Relaxed crystal structures

HfPd2Pt (P4/mmm), relaxed in r2SCAN:
{"group": "P4/mmm", "cell": {"a": 3.969, "c": 4.03}, "sites": [["Hf", "1a", 0, 0, 0], ["Pt", "1c", 0.5, 0.5, 0], ["Pd", "2e", 0, 0.5, 0.5]]}

HfPd2Cu (P4/mmm), relaxed in r2SCAN:
{"group": "P4/mmm", "cell": {"a": 3.99, "c": 3.871}, "sites": [["Hf", "1a", 0, 0, 0], ["Cu", "1c", 0.5, 0.5, 0], ["Pd", "2e", 0, 0.5, 0.5]]}
